Relaxed crystal structures

Gd7Cu16HfO32 (P1), relaxed in r2SCAN+U:
{"group": "P1", "cell": {"a": 7.872, "b": 9.603, "c": 8.155, "alpha": 89.79, "beta": 89.3, "gamma": 90.21}, "sites": [["Hf", "1a", 0.0027, 0.3718, -0.0007], ["Gd", "1a", 0.5005, 0.3755, 0.5013], ["Gd", "1a", 0.4999, 0.877, -0.0033], ["Gd", "1a", 0.0005, 0.8754, 0.5003], ["Gd", "1a", 0.7516, 0.6241, 0.2499], ["Gd", "1a", 0.2469, 0.623, 0.7502], ["Gd", "1a", 0.2521, 0.1258, 0.2445], ["Gd", "1a", 0.7458, 0.1258, 0.7518], ["Cu", "1a", 0.119, 0.0016, 0.8761], ["Cu", "1a", 0.8796, 0.0005, 0.1249], ["Cu", "1a", 0.6269, 0.0005, 0.3747], ["Cu", "1a", 0.3745, -0.0007, 0.6244], ["Cu", "1a", 0.6301, 0.4995, 0.8737], ["Cu", "1a", 0.3701, 0.5017, 0.1223], ["Cu", "1a", 0.1229, 0.4991, 0.3675], ["Cu", "1a", 0.8767, 0.498, 0.6314], ["Cu", "1a", 0.3668, 0.2516, 0.8766], ["Cu", "1a", 0.6333, 0.2523, 0.1208], ["Cu", "1a", 0.8763, 0.2503, 0.3709], ["Cu", "1a", 0.1257, 0.25, 0.6287], ["Cu", "1a", 0.8743, 0.7481, 0.8788], ["Cu", "1a", 0.1249, 0.7489, 0.1211], ["Cu", "1a", 0.3757, 0.7499, 0.3728], ["Cu", "1a", 0.6241, 0.7486, 0.6244], ["O", "1a", 0.1574, 0.1841, 0.9761], ["O", "1a", 0.8312, 0.1848, 0.0293], ["O", "1a", 0.6857, 0.1793, 0.4721], ["O", "1a", 0.3147, 0.1792, 0.5251], ["O", "1a", 0.679, 0.6787, 0.9727], ["O", "1a", 0.3198, 0.6814, 0.0272], ["O", "1a", 0.18, 0.6771, 0.4659], ["O", "1a", 0.82, 0.6761, 0.5318], ["O", "1a", 0.0676, 0.8187, 0.7799], ["O", "1a", 0.9324, 0.8192, 0.2208], ["O", "1a", 0.5701, 0.8221, 0.2785], ["O", "1a", 0.4296, 0.8186, 0.7174], ["O", "1a", 0.5718, 0.3244, 0.7771], ["O", "1a", 0.4374, 0.3239, 0.2141], ["O", "1a", 0.0618, 0.3243, 0.2575], ["O", "1a", 0.9412, 0.3238, 0.7428], ["O", "1a", 0.2564, 0.4279, 0.9315], ["O", "1a", 0.7372, 0.4229, 0.0688], ["O", "1a", 0.7944, 0.424, 0.4275], ["O", "1a", 0.2078, 0.4244, 0.5706], ["O", "1a", 0.7914, 0.9253, 0.9248], ["O", "1a", 0.2103, 0.9259, 0.0754], ["O", "1a", 0.2899, 0.925, 0.4218], ["O", "1a", 0.712, 0.9243, 0.5757], ["O", "1a", 0.9579, 0.5688, 0.8368], ["O", "1a", 0.0375, 0.5694, 0.1624], ["O", "1a", 0.4628, 0.5748, 0.3227], ["O", "1a", 0.5357, 0.5746, 0.6754], ["O", "1a", 0.4604, 0.0711, 0.8261], ["O", "1a", 0.5445, 0.0775, 0.172], ["O", "1a", 0.9639, 0.0757, 0.3256], ["O", "1a", 0.0363, 0.0755, 0.674]]}

Gd7Cu16TaO32 (P2), relaxed in r2SCAN+U:
{"group": "P2", "cell": {"a": 7.858, "b": 9.619, "c": 8.126, "beta": 89.45}, "sites": [["Ta", "1a", 0, 0.37, 0], ["Gd", "1d", 0.5, 0.3744, 0.5], ["Gd", "1c", 0.5, 0.8771, 0], ["Gd", "1b", 0, 0.877, 0.5], ["Gd", "2e", 0.7536, 0.6234, 0.2535], ["Gd", "2e", 0.2543, 0.1258, 0.2463], ["Cu", "2e", 0.1169, 0.0002, 0.874], ["Cu", "2e", 0.6256, 0.0006, 0.3765], ["Cu", "2e", 0.6315, 0.5018, 0.8762], ["Cu", "2e", 0.1233, 0.499, 0.3656], ["Cu", "2e", 0.363, 0.2528, 0.8788], ["Cu", "2e", 0.8757, 0.2494, 0.371], ["Cu", "2e", 0.8741, 0.7476, 0.8819], ["Cu", "2e", 0.3763, 0.7497, 0.3726], ["O", "2e", 0.1562, 0.1878, 0.9718], ["O", "2e", 0.6822, 0.1785, 0.4783], ["O", "2e", 0.6786, 0.6796, 0.9755], ["O", "2e", 0.1796, 0.678, 0.4637], ["O", "2e", 0.0666, 0.8164, 0.781], ["O", "2e", 0.5713, 0.8209, 0.2806], ["O", "2e", 0.5641, 0.3257, 0.7867], ["O", "2e", 0.0608, 0.3262, 0.2419], ["O", "2e", 0.2449, 0.4247, 0.9339], ["O", "2e", 0.7936, 0.4262, 0.4306], ["O", "2e", 0.7899, 0.9258, 0.9258], ["O", "2e", 0.2901, 0.9241, 0.4214], ["O", "2e", 0.96, 0.567, 0.8422], ["O", "2e", 0.4649, 0.5753, 0.3227], ["O", "2e", 0.4541, 0.0756, 0.8281], ["O", "2e", 0.9695, 0.0735, 0.3261]]}

Gd7Cu16TaO32 (C2), relaxed in r2SCAN+U:
{"group": "I2", "cell": {"a": 16.093, "b": 9.617, "c": 7.942, "beta": 90.22}, "sites": [["Ta", "2a", 0, 0.3805, 0], ["Gd", "2b", 0.5, 0.3735, 0], ["Gd", "4c", 0.2485, 0.3737, 0.5054], ["Gd", "4c", 0.8772, 0.623, 0.2511], ["Gd", "4c", 0.1261, 0.1263, 0.2422], ["Cu", "4c", 0.0592, 0.0007, 0.8722], ["Cu", "4c", 0.8153, 0.5019, 0.8746], ["Cu", "4c", 0.0615, 0.4964, 0.3639], ["Cu", "4c", 0.8114, -0.0002, 0.3816], ["Cu", "4c", 0.1816, 0.2509, 0.8739], ["Cu", "4c", 0.9395, 0.248, 0.3673], ["Cu", "4c", 0.9366, 0.7488, 0.8863], ["Cu", "4c", 0.1877, 0.7503, 0.3755], ["O", "4c", 0.0794, 0.1801, 0.9588], ["O", "4c", 0.8411, 0.1722, 0.4685], ["O", "4c", 0.8351, 0.6786, 0.9768], ["O", "4c", 0.0891, 0.6788, 0.4586], ["O", "4c", 0.0339, 0.323, 0.2396], ["O", "4c", 0.2835, 0.3274, 0.7958], ["O", "4c", 0.0371, 0.823, 0.787], ["O", "4c", 0.7846, 0.3221, 0.7853], ["O", "4c", 0.1208, 0.4222, 0.938], ["O", "4c", 0.8936, 0.4245, 0.43], ["O", "4c", 0.8905, 0.9328, 0.9362], ["O", "4c", 0.1434, 0.926, 0.4238], ["O", "4c", 0.9856, 0.5634, 0.8436], ["O", "4c", 0.2331, 0.0733, 0.812], ["O", "4c", 0.9875, 0.0682, 0.3224], ["O", "4c", 0.2323, 0.576, 0.3291]]}

Gd7Cu16TaO32 (C2), relaxed in HSE06:
{"group": "I2", "cell": {"a": 16.121, "b": 9.595, "c": 7.949, "beta": 90.32}, "sites": [["Ta", "2a", 0, 0.383, 0], ["Gd", "2b", 0.5, 0.3739, 0], ["Gd", "4c", 0.2482, 0.3734, 0.5075], ["Gd", "4c", 0.8776, 0.6225, 0.2498], ["Gd", "4c", 0.1262, 0.127, 0.2404], ["Cu", "4c", 0.0595, 0.0007, 0.8715], ["Cu", "4c", 0.8155, 0.5028, 0.8745], ["Cu", "4c", 0.0618, 0.4967, 0.3636], ["Cu", "4c", 0.8111, -0.0003, 0.383], ["Cu", "4c", 0.1813, 0.2507, 0.8732], ["Cu", "4c", 0.9395, 0.2481, 0.3658], ["Cu", "4c", 0.9366, 0.7496, 0.8877], ["Cu", "4c", 0.1877, 0.7507, 0.3759], ["O", "4c", 0.0798, 0.1773, 0.9565], ["O", "4c", 0.8413, 0.1702, 0.4687], ["O", "4c", 0.8351, 0.6792, 0.9776], ["O", "4c", 0.0903, 0.681, 0.458], ["O", "4c", 0.0341, 0.3229, 0.2375], ["O", "4c", 0.2832, 0.3291, 0.7984], ["O", "4c", 0.0372, 0.825, 0.7878], ["O", "4c", 0.7828, 0.322, 0.7861], ["O", "4c", 0.1204, 0.4221, 0.9387], ["O", "4c", 0.8936, 0.4244, 0.43], ["O", "4c", 0.8905, 0.934, 0.9391], ["O", "4c", 0.1449, 0.9254, 0.4237], ["O", "4c", 0.9856, 0.5645, 0.8433], ["O", "4c", 0.2329, 0.073, 0.8077], ["O", "4c", 0.9875, 0.0676, 0.3204], ["O", "4c", 0.2313, 0.5783, 0.3314]]}

Gd7Cu16WO32 (C2), relaxed in r2SCAN+U:
{"group": "I2", "cell": {"a": 16.024, "b": 9.633, "c": 7.956, "beta": 90.11}, "sites": [["W", "2a", 0, 0.3782, 0], ["Gd", "2b", 0.5, 0.3745, 0], ["Gd", "4c", 0.2491, 0.3738, 0.5051], ["Gd", "4c", 0.8779, 0.6242, 0.2523], ["Gd", "4c", 0.1252, 0.1246, 0.2418], ["Cu", "4c", 0.0587, 0, 0.8719], ["Cu", "4c", 0.8153, 0.5032, 0.8753], ["Cu", "4c", 0.0618, 0.4969, 0.3625], ["Cu", "4c", 0.8109, 0.0001, 0.3806], ["Cu", "4c", 0.1803, 0.2516, 0.8749], ["Cu", "4c", 0.9391, 0.2465, 0.3683], ["Cu", "4c", 0.9362, 0.7486, 0.887], ["Cu", "4c", 0.1884, 0.7506, 0.3754], ["O", "4c", 0.0772, 0.1858, 0.963], ["O", "4c", 0.8405, 0.1716, 0.4695], ["O", "4c", 0.8346, 0.678, 0.9799], ["O", "4c", 0.0899, 0.6788, 0.4573], ["O", "4c", 0.032, 0.3236, 0.2311], ["O", "4c", 0.282, 0.3285, 0.7954], ["O", "4c", 0.0366, 0.8186, 0.7834], ["O", "4c", 0.7855, 0.3226, 0.7865], ["O", "4c", 0.1169, 0.4236, 0.9391], ["O", "4c", 0.8951, 0.4239, 0.4316], ["O", "4c", 0.889, 0.9331, 0.9329], ["O", "4c", 0.1449, 0.9253, 0.4251], ["O", "4c", 0.985, 0.5593, 0.8475], ["O", "4c", 0.2325, 0.0742, 0.8133], ["O", "4c", 0.9887, 0.0693, 0.3258], ["O", "4c", 0.232, 0.5771, 0.3287]]}

Gd7Cu16TiO32 (P1), relaxed in r2SCAN+U:
{"group": "P1", "cell": {"a": 7.82, "b": 9.623, "c": 8.142, "alpha": 89.77, "beta": 89.17, "gamma": 90.23}, "sites": [["Ti", "1a", 0.0052, 0.355, -0.002], ["Gd", "1a", 0.5008, 0.3763, 0.5011], ["Gd", "1a", 0.4999, 0.8763, -0.0032], ["Gd", "1a", 0.0004, 0.8752, 0.5003], ["Gd", "1a", 0.7549, 0.6224, 0.2468], ["Gd", "1a", 0.2437, 0.6215, 0.7531], ["Gd", "1a", 0.2537, 0.1267, 0.2441], ["Gd", "1a", 0.7445, 0.1263, 0.7524], ["Cu", "1a", 0.1177, 0.0007, 0.8753], ["Cu", "1a", 0.881, 0, 0.1253], ["Cu", "1a", 0.6277, 0.0006, 0.3745], ["Cu", "1a", 0.3738, -0.0007, 0.6244], ["Cu", "1a", 0.6362, 0.4983, 0.874], ["Cu", "1a", 0.3641, 0.5006, 0.1227], ["Cu", "1a", 0.1227, 0.5, 0.3672], ["Cu", "1a", 0.8772, 0.4989, 0.6322], ["Cu", "1a", 0.3626, 0.2521, 0.878], ["Cu", "1a", 0.639, 0.2527, 0.1187], ["Cu", "1a", 0.8776, 0.2511, 0.3686], ["Cu", "1a", 0.1248, 0.2506, 0.6306], ["Cu", "1a", 0.8732, 0.7496, 0.877], ["Cu", "1a", 0.1261, 0.7507, 0.1228], ["Cu", "1a", 0.3769, 0.7495, 0.3731], ["Cu", "1a", 0.6228, 0.7481, 0.6243], ["O", "1a", 0.1513, 0.1837, 0.9762], ["O", "1a", 0.8368, 0.1832, 0.0286], ["O", "1a", 0.6869, 0.1798, 0.4728], ["O", "1a", 0.3137, 0.1796, 0.5241], ["O", "1a", 0.6787, 0.6779, 0.9732], ["O", "1a", 0.3199, 0.6802, 0.0265], ["O", "1a", 0.1814, 0.6769, 0.469], ["O", "1a", 0.8187, 0.6759, 0.5293], ["O", "1a", 0.0679, 0.8195, 0.7786], ["O", "1a", 0.9325, 0.8202, 0.2218], ["O", "1a", 0.5717, 0.822, 0.2778], ["O", "1a", 0.4279, 0.8183, 0.7181], ["O", "1a", 0.5688, 0.3249, 0.779], ["O", "1a", 0.4408, 0.325, 0.2111], ["O", "1a", 0.0604, 0.3263, 0.2484], ["O", "1a", 0.9435, 0.3254, 0.7524], ["O", "1a", 0.2377, 0.4231, 0.9381], ["O", "1a", 0.7551, 0.4183, 0.0628], ["O", "1a", 0.7964, 0.4237, 0.4281], ["O", "1a", 0.2062, 0.4239, 0.5705], ["O", "1a", 0.7905, 0.9266, 0.9251], ["O", "1a", 0.2115, 0.9275, 0.0749], ["O", "1a", 0.2912, 0.925, 0.421], ["O", "1a", 0.7108, 0.9242, 0.5764], ["O", "1a", 0.9553, 0.5741, 0.8326], ["O", "1a", 0.0408, 0.5754, 0.1676], ["O", "1a", 0.4629, 0.5743, 0.3215], ["O", "1a", 0.5354, 0.5739, 0.677], ["O", "1a", 0.4574, 0.0718, 0.8269], ["O", "1a", 0.5472, 0.0785, 0.1712], ["O", "1a", 0.9659, 0.0767, 0.3252], ["O", "1a", 0.0346, 0.0763, 0.6742]]}

Gd7Cu15AuTaO32 (P1), relaxed in r2SCAN+U:
{"group": "P1", "cell": {"a": 10.252, "b": 9.659, "c": 7.962, "alpha": 89.73, "beta": 67.06, "gamma": 61.39}, "sites": [["Ta", "1a", 0.0019, 0.381, -0.0007], ["Au", "1a", 0.1188, 0.9416, 0.8116], ["Gd", "1a", -0.003, 0.8731, 0.4937], ["Gd", "1a", 0.4966, 0.1256, 0.2573], ["Gd", "1a", 0.5058, 0.6205, 0.7428], ["Gd", "1a", 0.7548, 0.7441, 0.3739], ["Gd", "1a", 0.2462, 0.4989, 0.6253], ["Gd", "1a", 0.2543, 0.0004, 0.1223], ["Gd", "1a", 0.745, 0.2536, 0.8853], ["Cu", "1a", 0.8776, 0.0599, 0.1861], ["Cu", "1a", 0.6308, 0.6855, 0.0607], ["Cu", "1a", 0.3699, 0.3178, 0.9399], ["Cu", "1a", 0.1231, 0.4349, 0.302], ["Cu", "1a", 0.877, 0.557, 0.6987], ["Cu", "1a", 0.6228, 0.1888, 0.5694], ["Cu", "1a", 0.3794, 0.8112, 0.4321], ["Cu", "1a", 0.3675, 0.0711, 0.6914], ["Cu", "1a", 0.6373, 0.432, 0.3076], ["Cu", "1a", 0.8786, 0.3073, 0.4265], ["Cu", "1a", 0.1192, 0.1914, 0.569], ["Cu", "1a", 0.8685, 0.8111, 0.952], ["Cu", "1a", 0.1288, 0.6817, 0.0528], ["Cu", "1a", 0.3754, 0.5634, 0.189], ["Cu", "1a", 0.6242, 0.9379, 0.8126], ["O", "1a", 0.1642, 0.1063, 0.8842], ["O", "1a", 0.8393, 0.2579, 0.1195], ["O", "1a", 0.6823, 0.3304, 0.6265], ["O", "1a", 0.3183, 0.0143, 0.3752], ["O", "1a", 0.6676, 0.8427, 0.145], ["O", "1a", 0.3305, 0.5135, 0.8557], ["O", "1a", 0.1782, 0.5898, 0.3668], ["O", "1a", 0.8203, 0.7673, 0.6298], ["O", "1a", 0.0672, 0.2895, 0.208], ["O", "1a", 0.9337, 0.3553, 0.7964], ["O", "1a", 0.5693, 0.0443, 0.51], ["O", "1a", 0.4351, 0.611, 0.4896], ["O", "1a", 0.0672, 0.7812, 0.7449], ["O", "1a", 0.9246, 0.8586, 0.2475], ["O", "1a", 0.569, 0.5378, 0.0025], ["O", "1a", 0.4313, 0.1072, 1.0003], ["O", "1a", 0.2434, 0.3042, 0.8159], ["O", "1a", 0.7604, 0.5408, 0.1829], ["O", "1a", 0.7886, 0.5286, 0.538], ["O", "1a", 0.2127, 0.3198, 0.4638], ["O", "1a", 0.7746, 0.0431, 0.0479], ["O", "1a", 0.2273, 0.8159, 0.9661], ["O", "1a", 0.2867, 0.7831, 0.2869], ["O", "1a", 0.7119, 0.0691, 0.7193], ["O", "1a", 0.9701, 0.5764, 0.8593], ["O", "1a", 0.0293, 0.548, 0.1414], ["O", "1a", 0.4713, 0.8397, 0.5778], ["O", "1a", 0.5335, 0.3073, 0.4205], ["O", "1a", 0.9739, 0.0798, 0.3289], ["O", "1a", 0.0157, 0.0645, 0.6523], ["O", "1a", 0.4634, 0.3453, 0.0959], ["O", "1a", 0.5359, 0.8086, 0.9049]]}

LiGd7Cu15TaO32 (P1), relaxed in r2SCAN+U:
{"group": "P1", "cell": {"a": 8.167, "b": 9.591, "c": 7.807, "alpha": 89.59, "beta": 90.58, "gamma": 89.91}, "sites": [["Ta", "1a", 0.0011, 0.3801, 0.0003], ["Li", "1a", 0.8721, 0.7538, 0.8823], ["Gd", "1a", 0.4986, 0.3746, 0.5031], ["Gd", "1a", 0.5029, 0.8728, -0.0003], ["Gd", "1a", 0.0021, 0.8719, 0.5028], ["Gd", "1a", 0.7556, 0.626, 0.2494], ["Gd", "1a", 0.2434, 0.6274, 0.7468], ["Gd", "1a", 0.2497, 0.1258, 0.245], ["Gd", "1a", 0.7474, 0.124, 0.7551], ["Cu", "1a", 0.119, 0.0015, 0.8722], ["Cu", "1a", 0.8787, 0.0032, 0.1239], ["Cu", "1a", 0.6272, 0, 0.3769], ["Cu", "1a", 0.3735, 0.001, 0.6229], ["Cu", "1a", 0.6286, 0.5009, 0.8794], ["Cu", "1a", 0.3701, 0.5004, 0.1272], ["Cu", "1a", 0.1219, 0.4978, 0.3651], ["Cu", "1a", 0.881, 0.4954, 0.6406], ["Cu", "1a", 0.3654, 0.2524, 0.8776], ["Cu", "1a", 0.634, 0.2517, 0.1235], ["Cu", "1a", 0.8772, 0.2478, 0.3701], ["Cu", "1a", 0.1258, 0.249, 0.6305], ["Cu", "1a", 0.122, 0.7495, 0.114], ["Cu", "1a", 0.3752, 0.7503, 0.3742], ["Cu", "1a", 0.6255, 0.7482, 0.6306], ["O", "1a", 0.156, 0.1851, 0.9568], ["O", "1a", 0.842, 0.1861, 0.0395], ["O", "1a", 0.677, 0.1752, 0.4638], ["O", "1a", 0.3231, 0.1753, 0.5335], ["O", "1a", 0.6701, 0.673, 0.9674], ["O", "1a", 0.3238, 0.6745, 0.0378], ["O", "1a", 0.172, 0.678, 0.4569], ["O", "1a", 0.8295, 0.6713, 0.5542], ["O", "1a", 0.0791, 0.8253, 0.7899], ["O", "1a", 0.9229, 0.8235, 0.205], ["O", "1a", 0.5786, 0.8249, 0.2923], ["O", "1a", 0.4243, 0.8255, 0.7098], ["O", "1a", 0.5714, 0.3258, 0.7984], ["O", "1a", 0.4307, 0.326, 0.2073], ["O", "1a", 0.0645, 0.3241, 0.2446], ["O", "1a", 0.9331, 0.325, 0.7491], ["O", "1a", 0.2477, 0.4249, 0.9463], ["O", "1a", 0.7534, 0.4248, 0.0599], ["O", "1a", 0.7881, 0.426, 0.4409], ["O", "1a", 0.2205, 0.4248, 0.5712], ["O", "1a", 0.7712, 0.9383, 0.9357], ["O", "1a", 0.2201, 0.9325, 0.066], ["O", "1a", 0.2815, 0.9306, 0.4275], ["O", "1a", 0.7216, 0.9265, 0.5715], ["O", "1a", 0.9751, 0.5546, 0.8425], ["O", "1a", 0.0238, 0.5619, 0.1511], ["O", "1a", 0.4761, 0.5707, 0.3156], ["O", "1a", 0.5233, 0.5706, 0.6897], ["O", "1a", 0.4632, 0.0744, 0.8198], ["O", "1a", 0.5336, 0.0741, 0.181], ["O", "1a", 0.9746, 0.0689, 0.3207], ["O", "1a", 0.024, 0.0713, 0.6768]]}

Gd7Cu16TaO32 (P1), relaxed in r2SCAN+U:
{"group": "P1", "cell": {"a": 10.53, "b": 9.667, "c": 7.814, "alpha": 89.22, "beta": 67.06, "gamma": 61.62}, "sites": [["Ta", "1a", 0.1265, 0.1937, 0.5959], ["Gd", "1a", -0.0071, 0.8734, 0.4947], ["Gd", "1a", 0.5081, 0.1224, 0.2488], ["Gd", "1a", 0.4997, 0.629, 0.7534], ["Gd", "1a", 0.7619, 0.7363, 0.3712], ["Gd", "1a", 0.2572, 0.5041, 0.6297], ["Gd", "1a", 0.2462, 0.0018, 0.1304], ["Gd", "1a", 0.7441, 0.257, 0.8808], ["Cu", "1a", -0.0311, 0.4477, 0.0035], ["Cu", "1a", 0.1231, 0.9389, 0.8035], ["Cu", "1a", 0.8775, 0.0523, 0.1789], ["Cu", "1a", 0.6306, 0.6846, 0.0578], ["Cu", "1a", 0.377, 0.3145, 0.9448], ["Cu", "1a", 0.1281, 0.4308, 0.3275], ["Cu", "1a", 0.8715, 0.5724, 0.6892], ["Cu", "1a", 0.6258, 0.1891, 0.5627], ["Cu", "1a", 0.3835, 0.8086, 0.4379], ["Cu", "1a", 0.4025, 0.057, 0.6774], ["Cu", "1a", 0.6329, 0.4315, 0.3071], ["Cu", "1a", 0.8644, 0.31, 0.4398], ["Cu", "1a", 0.8788, 0.8126, 0.9325], ["Cu", "1a", 0.1305, 0.6803, 0.0632], ["Cu", "1a", 0.3724, 0.5671, 0.1946], ["Cu", "1a", 0.6208, 0.944, 0.816], ["O", "1a", 0.1881, 0.0969, 0.7978], ["O", "1a", 0.8262, 0.2507, 0.1223], ["O", "1a", 0.6644, 0.3427, 0.6274], ["O", "1a", 0.3324, 0.0085, 0.382], ["O", "1a", 0.6872, 0.8315, 0.1114], ["O", "1a", 0.3299, 0.5133, 0.8812], ["O", "1a", 0.1726, 0.5929, 0.3754], ["O", "1a", 0.8179, 0.7739, 0.6211], ["O", "1a", 0.0809, 0.2552, 0.3601], ["O", "1a", 0.9314, 0.3727, 0.7875], ["O", "1a", 0.5966, 0.0291, 0.487], ["O", "1a", 0.4309, 0.6112, 0.497], ["O", "1a", 0.0657, 0.7917, 0.7528], ["O", "1a", 0.9299, 0.8506, 0.2388], ["O", "1a", 0.5738, 0.5407, 0.0078], ["O", "1a", 0.417, 0.1174, 1.0114], ["O", "1a", 0.3041, 0.2838, 0.7831], ["O", "1a", 0.7295, 0.5596, 0.1982], ["O", "1a", 0.7744, 0.5341, 0.5484], ["O", "1a", 0.2401, 0.3099, 0.4853], ["O", "1a", 0.7826, 0.0319, 0.033], ["O", "1a", 0.223, 0.8251, 0.9593], ["O", "1a", 0.2781, 0.7957, 0.3021], ["O", "1a", 0.7159, 0.0756, 0.7153], ["O", "1a", 0.9763, 0.5996, 0.8298], ["O", "1a", 0.0306, 0.5318, 0.1601], ["O", "1a", 0.4862, 0.8297, 0.5722], ["O", "1a", 0.5327, 0.3064, 0.414], ["O", "1a", 0.9674, 0.0814, 0.3204], ["O", "1a", 0.0148, 0.0725, 0.6437], ["O", "1a", 0.473, 0.3365, 0.0897], ["O", "1a", 0.525, 0.8123, 0.9247]]}

Gd7Cu16TaO32 (C2), relaxed in r2SCAN+U:
{"group": "C2", "cell": {"a": 17.918, "b": 9.617, "c": 7.942, "beta": 116.09}, "sites": [["Gd", "2a", 0, 0, 0], ["Gd", "4c", 0.1228, 0.2504, 0.8739], ["Gd", "4c", 0.126, 0.7472, 0.3839], ["Gd", "4c", 0.2485, 0.4998, 0.2431], ["Cu", "4c", 0.0592, 0.8727, 0.687], ["Cu", "4c", 0.0605, 0.6255, 0.9279], ["Cu", "4c", 0.0615, 0.3771, 0.1977], ["Cu", "4c", 0.0634, 0.1246, 0.4497], ["Cu", "4c", 0.1816, 0.6226, 0.8077], ["Cu", "4c", 0.1847, 0.3716, 0.5593], ["Cu", "4c", 0.1877, 0.1232, 0.3123], ["Cu", "4c", 0.1886, 0.8737, 0.0702], ["Ta", "2b", 0, 0.493, 0.5], ["O", "4c", 0.0125, 0.8053, 0.835], ["O", "4c", 0.0144, 0.3101, 0.358], ["O", "4c", 0.0339, 0.5505, 0.2942], ["O", "4c", 0.0371, 0.0505, 0.7501], ["O", "4c", 0.0794, 0.6934, 0.6205], ["O", "4c", 0.0892, 0.1947, 0.1306], ["O", "4c", 0.1064, 0.449, 0.0364], ["O", "4c", 0.1095, 0.9407, 0.5457], ["O", "4c", 0.1208, 0.4513, 0.6829], ["O", "4c", 0.1434, 0.9475, 0.2197], ["O", "4c", 0.1589, 0.7013, 0.1274], ["O", "4c", 0.1649, 0.1949, 0.6417], ["O", "4c", 0.2154, 0.5513, 0.5008], ["O", "4c", 0.2165, 0.0461, 0.0123], ["O", "4c", 0.2323, 0.2975, 0.4032], ["O", "4c", 0.2331, 0.8002, 0.9211]]}

Gd7Cu16TaO32 (P1), relaxed in r2SCAN+U:
{"group": "P1", "cell": {"a": 10.344, "b": 9.676, "c": 7.792, "alpha": 91.63, "beta": 68.43, "gamma": 62.89}, "sites": [["Ta", "1a", 0.8714, 0.8081, 0.9298], ["Gd", "1a", 0.0043, 0.879, 0.4896], ["Gd", "1a", 0.4899, 0.1295, 0.2569], ["Gd", "1a", 0.5051, 0.6245, 0.7451], ["Gd", "1a", 0.7534, 0.7291, 0.3698], ["Gd", "1a", 0.2556, 0.491, 0.6261], ["Gd", "1a", 0.2474, 0.0043, 0.1197], ["Gd", "1a", 0.7452, 0.2631, 0.8732], ["Cu", "1a", 0.0006, 0.3373, 0.0056], ["Cu", "1a", 0.1304, 0.9387, 0.8057], ["Cu", "1a", 0.8713, 0.0637, 0.1691], ["Cu", "1a", 0.6176, 0.6846, 0.0621], ["Cu", "1a", 0.3729, 0.3121, 0.938], ["Cu", "1a", 0.1197, 0.4402, 0.3152], ["Cu", "1a", 0.8822, 0.5502, 0.7202], ["Cu", "1a", 0.629, 0.1868, 0.5549], ["Cu", "1a", 0.3739, 0.812, 0.4321], ["Cu", "1a", 0.3828, 0.058, 0.6786], ["Cu", "1a", 0.6217, 0.4395, 0.3133], ["Cu", "1a", 0.8768, 0.3155, 0.4215], ["Cu", "1a", 0.1233, 0.1877, 0.5785], ["Cu", "1a", 0.1401, 0.6788, 0.0541], ["Cu", "1a", 0.3697, 0.5612, 0.1911], ["Cu", "1a", 0.6084, 0.9525, 0.8126], ["O", "1a", 0.181, 0.0859, 0.8636], ["O", "1a", 0.8223, 0.2637, 0.1337], ["O", "1a", 0.6822, 0.3368, 0.6118], ["O", "1a", 0.3219, 0.0132, 0.3789], ["O", "1a", 0.6739, 0.8404, 0.1272], ["O", "1a", 0.3361, 0.5047, 0.871], ["O", "1a", 0.168, 0.5897, 0.3887], ["O", "1a", 0.8316, 0.7798, 0.7048], ["O", "1a", 0.0659, 0.2984, 0.2244], ["O", "1a", 0.9368, 0.3537, 0.7925], ["O", "1a", 0.5873, 0.0279, 0.4931], ["O", "1a", 0.4188, 0.6146, 0.4941], ["O", "1a", 0.0744, 0.7934, 0.7478], ["O", "1a", 0.9211, 0.8508, 0.1752], ["O", "1a", 0.5654, 0.5347, -0.0051], ["O", "1a", 0.4136, 0.1206, 1.0035], ["O", "1a", 0.2906, 0.2805, 0.7795], ["O", "1a", 0.7198, 0.5637, 0.2122], ["O", "1a", 0.7872, 0.5405, 0.5541], ["O", "1a", 0.2144, 0.3167, 0.459], ["O", "1a", 0.7689, 0.0493, 0.0228], ["O", "1a", 0.2273, 0.816, 0.9457], ["O", "1a", 0.2718, 0.7924, 0.2902], ["O", "1a", 0.7222, 0.0712, 0.6978], ["O", "1a", 0.9897, 0.5831, 0.8742], ["O", "1a", 0.031, 0.5689, 0.1845], ["O", "1a", 0.4769, 0.8313, 0.5716], ["O", "1a", 0.5266, 0.306, 0.4173], ["O", "1a", 0.9709, 0.0769, 0.3175], ["O", "1a", 0.0271, 0.0556, 0.6653], ["O", "1a", 0.4657, 0.3348, 0.0904], ["O", "1a", 0.5199, 0.8173, 0.9131]]}
